Relaxed structures from a DFT study of the gas-phase abstraction CuCl + CH3 → Cu + CH3Cl

They can include metastable forms and fragments. Learned potentials proposed many of the starting structures.

The reactants' complex (1 C, 1 Cl, 1 Cu and 3 H atoms, doublet), relaxed in ωB97X-D3(BJ):
6
pbc="F F F"
Cu -0.417 0.744 -0.774
Cl -1.331 0.691 -2.671
C 0.34 -0.252 0.673
H 1.201 -0.822 0.299
H -0.435 -0.906 1.096
H 0.642 0.544 1.377
